Relaxed surfaces of SbBiSm2 (P63/mmc)

Miller indices refer to the conventional cell with roughly a = 4.5 Å, c = 15.3 Å. A slab's termination, or an adsorbate's site, needn't be the most stable one. Unless it was free, the lattice is the bulk crystal's, which may come from another functional.

A (10-10) slab (6 Bi, 6 Sb and 12 Sm atoms), relaxed in r2SCAN:
24
Lattice="4.4847 0 0 0 15.0796 0 0 0 28.4063" pbc="T T F"
Bi 2.242 11.31 7.963
Sm 0 9.418 9.163
Sm 0 13.202 9.163
Sb 2.242 0.02 10.299
Sb 2.242 7.52 10.299
Sm 0 1.67 11.672
Sm 0 5.87 11.672
Bi 0 11.31 11.769
Bi 2.242 3.77 12.703
Sm 2.242 9.34 12.909
Sm 2.242 13.279 12.909
Sb 0 0 14.203
Sb 0 7.54 14.203
Sm 2.242 1.8 15.497
Sm 2.242 5.739 15.497
Bi 2.242 11.31 15.703
Bi 0 3.77 16.637
Sm 0 9.21 16.734
Sm 0 13.41 16.734
Sb 2.242 7.56 18.107
Sb 2.242 15.059 18.107
Sm 0 1.878 19.243
Sm 0 5.662 19.243
Bi 2.242 3.77 20.443

A (20-21) slab (12 Bi, 12 Sb and 24 Sm atoms), relaxed in r2SCAN with the first 23 atoms held:
48
Lattice="4.4847 0 0 2.2424 30.4082 0 0 0 29.654" pbc="T T F"
Sb 4.485 6.486 12.133
Bi 2.242 17.868 12.294
Sm 2.242 0.63 12.684
Sm 2.242 23.395 13.005
Sb 4.485 13.964 13.096
Sm 2.242 4.533 13.187
Sm 2.242 27.298 13.508
Bi 2.242 10.06 13.899
Sb 4.485 21.442 14.059
Bi 4.485 2.416 14.22
Sm 2.242 15.586 14.61
Sm 4.485 7.942 14.932
Sb 4.485 28.92 15.022
Sm 2.242 19.489 15.113
Sm 4.485 11.846 15.434
Bi 2.242 25.016 15.825
Sb 2.242 5.99 15.985
Bi 4.485 17.372 16.146
Sm 4.485 0.134 16.537
Sb 2.242 13.468 16.948
Sm 4.485 22.899 16.858
Sm 4.485 4.037 17.039
Sm 4.485 26.802 17.36
Sm 4.485 12.868 8.225
Bi 2.242 25.993 8.364
Sb 2.242 14.576 9.187
Sm 4.485 23.954 9.3
Sm 4.485 27.732 9.801
Bi 4.485 10.453 9.958
Sb 2.242 21.893 10.175
Sm 4.485 16.011 10.924
Sb 2.242 29.508 11.151
Sm 2.242 8.445 11.252
Sm 4.485 20.108 11.365
Sm 2.242 12.3 11.638
Bi 4.485 25.495 12.105
Bi 4.485 9.514 17.695
Bi 2.242 1.925 17.926
Sb 2.242 21.037 17.947
Sm 4.485 15.135 18.377
Sm 2.242 7.439 18.673
Sm 4.485 18.979 18.868
Sb 2.242 28.321 18.882
Sb 4.485 5.541 19.832
Bi 2.242 16.927 19.798
Sm 4.485 30.109 20.24
Sm 2.242 3.511 20.716
Bi 4.485 1.443 21.644

A (10-11) slab (6 Bi, 6 Sb and 12 Sm atoms), relaxed in r2SCAN with the first 9 atoms held:
24
Lattice="4.4847 0 0 2.2424 15.5717 0 0 0 28.1332" pbc="T T F"
Sm 2.242 3.296 12.118
Bi 4.485 1.067 12.881
Sb 4.485 12.666 13.194
Bi 2.242 8.692 13.508
Sm 4.485 6.463 14.271
Sm 2.242 14.088 14.898
Sb 2.242 4.395 15.075
Sm 4.485 10.275 15.252
Sm 4.485 2.327 15.879
Sm 4.485 12.154 8.221
Sb 2.242 13.741 9.375
Bi 4.485 9.547 9.65
Sm 2.242 7.385 10.68
Sb 4.485 5.281 11.184
Sm 4.485 14.948 11.282
Sm 2.242 11.187 11.543
Bi 2.242 0.139 16.492
Sb 2.242 11.692 16.907
Bi 4.485 7.676 17.193
Sm 2.242 5.512 17.92
Sm 4.485 13.21 18.499
Sb 4.485 3.493 18.832
Sm 2.242 1.367 19.452
Bi 2.242 14.784 20.117

A (10-12) slab (6 Bi, 6 Sb and 12 Sm atoms), relaxed in r2SCAN:
24
Lattice="4.4847 0 0 0 16.9627 0 0 0 26.3178" pbc="T T F"
Sm 0 10.335 8.136
Bi 0 7.524 9.073
Sm 2.242 5.23 9.615
Sb 2.242 11.61 9.575
Sb 0 3.092 9.682
Sm 2.242 0.903 10.146
Bi 0 15.595 10.266
Sm 2.242 8.782 11.252
Sm 0 12.717 11.575
Bi 2.242 5.917 12.66
Sm 0 3.538 12.89
Sb 2.242 1.367 13.159
Sb 0 9.848 13.159
Sm 0 16.158 13.428
Bi 2.242 13.78 13.658
Sm 0 6.98 14.743
Sm 2.242 10.915 15.066
Bi 0 4.102 16.052
Sm 2.242 1.831 16.172
Sb 0 16.605 16.636
Sb 2.242 8.086 16.743
Sm 2.242 14.467 16.702
Bi 0 12.173 17.245
Sm 0 9.361 18.182
